Relaxed point defects in CuAlCOCl4 (P-1)

Each is one defect in a periodic cell, named by the atoms that it adds and removes. Nearby atoms may have rearranged, and its site needn't be the most stable one. Unless it was free, the lattice is the bulk crystal's, which may come from another functional.

B in place of one C atom (Al6BC5Cl24Cu6O6, charge -1), loosely relaxed in r2SCAN+rVV10:
48
Lattice="-7.2559 -6.7265 0.4328 -5.7485 2.8777 8.1653 -7.6364 3.6261 -7.5883" pbc="T T T"
Cl -9.042 0.821 -6.051
Al -9.14 2.866 -5.556
Cu -12.979 -2.011 -5.536
B -12.674 -0.152 -5.449
O -12.468 1.052 -5.34
Cl -7.355 3.503 -4.545
Cl -11.175 -3.342 -4.189
Cl -10.755 3.439 -4.238
Cl -7.114 -0.018 -2.737
Cl -10.548 0.102 -2.609
Cl -14.025 -0.106 -2.364
Al -5.353 0.635 -1.646
O -9.306 -3.84 -1.357
Cu -8.82 -0.939 -1.36
Al -12.239 0.561 -1.357
O -8.931 2.805 -1.446
C -8.699 3.922 -1.404
C -9.065 -2.726 -1.314
Cu -15.692 -1.024 -0.998
Cl -12.333 2.608 -0.871
Cl -12.707 -4.035 -0.75
Cl -5.179 -0.636 0.094
Cl -1.747 0.481 0.235
Cl -12.022 -0.685 0.43
Cl -8.587 0.428 0.538
Cl -18.929 -0.706 0.812
Cl -15.456 0.342 0.882
Cl -8.389 -2.875 1.84
Cl -7.91 3.77 1.751
Cu -4.919 0.657 2.03
Al -8.393 -0.835 2.308
Cu -11.845 0.687 2.314
C -11.57 2.469 2.29
O -11.319 3.58 2.342
C -11.961 -4.272 2.412
O -11.733 -3.155 2.467
Al -15.308 -0.9 2.668
Cl -6.685 -0.121 3.417
Cl -10.081 -0.346 3.575
Cl -13.504 -0.243 3.702
Cl -5.982 2.918 5.137
Cl -9.435 3.04 5.226
Cl -9.819 -3.573 5.354
O -8.181 -0.898 6.488
C -7.944 0.216 6.546
Cu -7.671 1.999 6.523
Al -11.485 -3.092 6.651
Cl -11.618 -1.02 6.935

B in place of one C atom (Al6BC5Cl24Cu6O6, charge +1), loosely relaxed in r2SCAN+rVV10:
48
Lattice="-7.2559 -6.7265 0.4328 -5.7485 2.8777 8.1653 -7.6364 3.6261 -7.5883" pbc="T T T"
Cu -13.451 -1.795 -6.274
Cl -8.78 0.974 -6.062
Al -9.22 2.992 -5.686
O -12.113 -0.752 -5.237
B -11.811 -1.849 -4.75
Cl -14.857 -2.618 -4.355
Cl -10.939 3.136 -4.373
Cl -11.236 -3.185 -3.936
Cl -7.277 0.039 -2.671
Cl -14.163 0.108 -2.453
Cl -10.698 0.127 -2.438
Al -5.49 0.604 -1.579
O -8.96 2.882 -1.512
C -8.768 4.006 -1.503
O -9.332 -3.779 -1.366
Al -12.442 0.641 -1.32
C -9.117 -2.666 -1.237
Cu -8.892 -0.877 -1.201
Cu -15.864 -0.922 -1.141
Cl -12.757 -4.058 -0.729
Cl -12.432 2.567 -0.556
Cl -2.006 0.553 0.114
Cl -5.365 -0.678 0.164
Cl -12.343 -0.821 0.443
Cl -19.172 -0.881 0.663
Cl -8.822 0.522 0.655
Cl -15.587 0.399 0.805
Al -14.157 -0.869 1.777
Cl -8.164 -2.783 1.886
Cu -4.935 0.737 2.01
Cl -14.818 -2.829 2.083
O -10.866 3.856 2.163
C -11.787 -4.241 2.324
O -11.454 -3.148 2.313
Al -8.403 -0.762 2.378
C -11.165 2.792 2.434
Cu -11.494 1.142 3.053
Cl -6.712 0.069 3.433
Cl -13.467 0.082 3.595
Cl -10.096 -0.473 3.735
Cl -9.618 3.002 5.226
Cl -9.99 -3.538 5.272
Cl -13.452 -3.589 5.421
Cu -7.749 2.052 6.416
O -8.264 -0.836 6.544
C -7.985 0.27 6.521
Al -11.677 -3.18 6.557
Cl -11.723 -1.222 7.417

B in place of one C atom (Al6BC5Cl24Cu6O6, atomic moments summing to 0.8 μB), loosely relaxed in r2SCAN+rVV10:
48
Lattice="-7.2559 -6.7265 0.4328 -5.7485 2.8777 8.1653 -7.6364 3.6261 -7.5883" pbc="T T T"
Cl -8.964 0.875 -6.073
Al -9.23 2.892 -5.624
Cu -12.968 -2.456 -5.498
B -12.686 -0.529 -5.531
O -12.422 0.648 -5.398
Cl -10.851 3.35 -4.3
Cl -11.159 -3.135 -4.204
Cl -14.746 -3.065 -4.096
Cl -7.106 -0.01 -2.719
Cl -10.527 0.163 -2.584
Cl -13.988 -0.076 -2.386
Al -5.351 0.643 -1.622
O -9.299 -3.818 -1.374
O -8.93 2.873 -1.423
C -8.692 3.988 -1.385
C -9.062 -2.703 -1.31
Cu -8.817 -0.917 -1.347
Al -12.225 0.599 -1.336
Cu -15.654 -0.961 -1.023
Cl -12.352 2.633 -0.845
Cl -12.725 -4.036 -0.738
Cl -5.164 -0.647 0.107
Cl -1.747 0.521 0.191
Cl -12.037 -0.659 0.455
Cl -8.58 0.436 0.562
Cl -18.91 -0.9 0.738
Cl -15.471 0.427 0.855
Cl -8.362 -2.885 1.848
Cl -7.984 3.881 1.792
Cu -4.986 0.718 2.008
Al -8.397 -0.846 2.317
Cu -11.767 0.72 2.323
C -11.524 2.507 2.331
C -11.997 -4.219 2.404
O -11.289 3.621 2.405
O -11.766 -3.103 2.459
Al -15.263 -0.802 2.632
Cl -6.656 -0.18 3.411
Cl -10.071 -0.361 3.595
Cl -13.495 -0.184 3.705
Cl -9.444 3.094 5.229
Cl -9.811 -3.554 5.309
Cl -13.242 -3.751 5.532
O -8.197 -0.859 6.469
C -7.95 0.254 6.513
Cu -7.685 2.037 6.464
Al -11.476 -3.157 6.625
Cl -11.58 -1.167 7.253
